Relaxed structures: P42/mnm SnO2(110) on P63mc CdSe(10-10)

4 cells of SnO2(110) on 3 of CdSe(10-10), with [1-10] along [0001]; the film is strained by +4.9% and +1.3% in the plane and −0.5% along its normal. The learned potential PET-MAD placed the film on the substrate, for up to three pairs of terminations. DFT then relaxed up to 6 Å on each side of the interface, with the rest of the substrate held and the rest of the film rigid, and the same atoms of each slab alone.

The strained slab of P42/mnm SnO2(110) alone (96 O and 48 Sn atoms), relaxed in r2SCAN+rVV10:
144
Lattice="0 7.0487 0 -12.9854 0 0 0 0 33.6" pbc="T T F"
O -11.923 4.352 7.139
O -8.677 4.351 7.139
O -5.43 4.352 7.139
O -2.183 4.352 7.139
O -10.299 2.115 8.301
O -7.053 2.116 8.301
O -3.807 2.116 8.301
O -0.56 2.115 8.3
Sn -10.3 4.351 8.292
Sn -7.053 4.351 8.292
Sn -3.807 4.352 8.292
Sn -0.56 4.351 8.293
O -10.299 6.587 8.3
O -7.053 6.587 8.3
O -3.807 6.587 8.3
O -0.56 6.587 8.299
Sn -11.922 0.827 8.523
Sn -8.676 0.827 8.523
Sn -5.43 0.828 8.523
Sn -2.184 0.827 8.523
O -11.922 4.352 9.717
O -8.676 4.352 9.717
O -5.429 4.353 9.717
O -2.183 4.352 9.717
O -11.922 0.828 10.52
O -8.676 0.828 10.521
O -5.429 0.829 10.52
O -2.183 0.829 10.52
Sn -10.299 0.829 11.826
Sn -7.052 0.829 11.826
Sn -3.806 0.829 11.826
Sn -0.56 0.829 11.826
O -10.299 2.975 11.796
O -7.053 2.976 11.794
O -3.807 2.976 11.795
O -0.56 2.976 11.796
Sn -11.922 4.353 11.754
Sn -8.676 4.353 11.754
Sn -5.43 4.353 11.754
Sn -2.183 4.353 11.754
O -10.3 5.731 11.797
O -7.053 5.731 11.797
O -3.806 5.731 11.797
O -0.56 5.731 11.797
O -11.922 0.831 13.072
O -8.676 0.831 13.072
O -5.429 0.831 13.072
O -2.183 0.831 13.072
O -11.922 4.353 13.841
O -8.676 4.353 13.841
O -5.43 4.353 13.841
O -2.183 4.353 13.841
Sn -11.922 0.83 15.128
Sn -8.676 0.83 15.128
Sn -5.43 0.83 15.128
Sn -2.183 0.83 15.128
O -10.3 2.191 15.128
O -7.053 2.191 15.128
O -3.807 2.191 15.128
O -0.56 2.191 15.128
Sn -10.299 4.354 15.128
Sn -7.053 4.354 15.128
Sn -3.806 4.354 15.128
Sn -0.56 4.354 15.128
O -10.3 6.518 15.13
O -7.053 6.518 15.13
O -3.807 6.518 15.13
O -0.561 6.518 15.13
O -11.922 4.355 16.415
O -8.676 4.355 16.415
O -5.429 4.355 16.415
O -2.183 4.355 16.415
O -11.922 0.829 17.184
O -8.676 0.829 17.184
O -5.43 0.829 17.184
O -2.183 0.829 17.184
Sn -10.299 0.83 18.472
Sn -7.053 0.83 18.472
Sn -3.806 0.83 18.472
Sn -0.56 0.83 18.472
O -10.3 2.994 18.474
O -7.053 2.994 18.474
O -3.807 2.994 18.474
O -0.561 2.994 18.474
Sn -11.922 4.355 18.471
Sn -8.676 4.355 18.471
Sn -5.43 4.355 18.471
Sn -2.183 4.355 18.471
O -10.3 5.716 18.472
O -7.053 5.716 18.472
O -3.807 5.716 18.472
O -0.56 5.716 18.472
O -11.922 0.831 19.759
O -8.676 0.831 19.759
O -5.429 0.831 19.759
O -2.183 0.831 19.759
O -11.922 4.353 20.528
O -8.676 4.353 20.528
O -5.43 4.353 20.528
O -2.183 4.353 20.528
Sn -11.923 0.827 21.845
Sn -8.677 0.827 21.845
Sn -5.431 0.827 21.845
Sn -2.184 0.827 21.845
O -10.3 2.199 21.807
O -7.054 2.199 21.807
O -3.807 2.199 21.807
O -0.561 2.199 21.807
Sn -10.299 4.35 21.773
Sn -7.053 4.35 21.773
Sn -3.807 4.35 21.773
Sn -0.56 4.35 21.773
O -10.3 6.503 21.804
O -7.054 6.503 21.804
O -3.808 6.503 21.804
O -0.561 6.503 21.804
O -11.922 4.351 23.076
O -8.676 4.351 23.076
O -5.43 4.351 23.076
O -2.183 4.351 23.076
O -11.921 0.827 23.89
O -8.675 0.827 23.89
O -5.429 0.827 23.89
O -2.182 0.827 23.89
Sn -11.924 4.349 25.081
Sn -8.677 4.349 25.081
Sn -5.431 4.349 25.081
Sn -2.185 4.349 25.081
Sn -10.301 0.826 25.31
Sn -7.054 0.826 25.31
Sn -3.808 0.826 25.31
Sn -0.562 0.826 25.31
O -10.3 3.061 25.314
O -7.053 3.061 25.314
O -3.807 3.061 25.314
O -0.561 3.061 25.314
O -10.3 5.637 25.315
O -7.054 5.637 25.315
O -3.807 5.637 25.315
O -0.561 5.637 25.315
O -11.924 0.829 26.464
O -8.678 0.829 26.464
O -5.432 0.829 26.464
O -2.185 0.829 26.464
